Relaxed structures from a DFT study of the gas-phase insertion MoOF4 + SiF2 → MoO(SiF3)F3

They can include metastable forms and fragments. Learned potentials proposed many of the starting structures.

A free molecule (6 F, 1 Mo, 1 O and 1 Si atoms, singlet), relaxed in ωB97X-D3(BJ):
9
pbc="F F F"
Mo 1.11 0.511 -0.048
F 1.428 -1.246 -0.513
F 2.51 0.49 1.156
F 0.159 1.688 1.006
F -1.35 -1.302 1.308
Si -1.217 -0.503 -0.051
F -1.437 -1.504 -1.251
F -2.357 0.586 -0.112
O 1.154 1.28 -1.496

The reactants' complex (6 F, 1 Mo, 1 O and 1 Si atoms, singlet), relaxed in ωB97X-D3(BJ):
9
pbc="F F F"
Mo 0.918 0.382 0.125
F 1.966 -0.71 1.131
F 1.413 -0.514 -1.397
F -0.651 0.866 -0.908
F -0.116 0.775 1.577
O 1.807 1.741 -0.009
F -2.795 -0.239 0.286
Si -1.925 -0.901 -0.888
F -0.616 -1.4 0.084
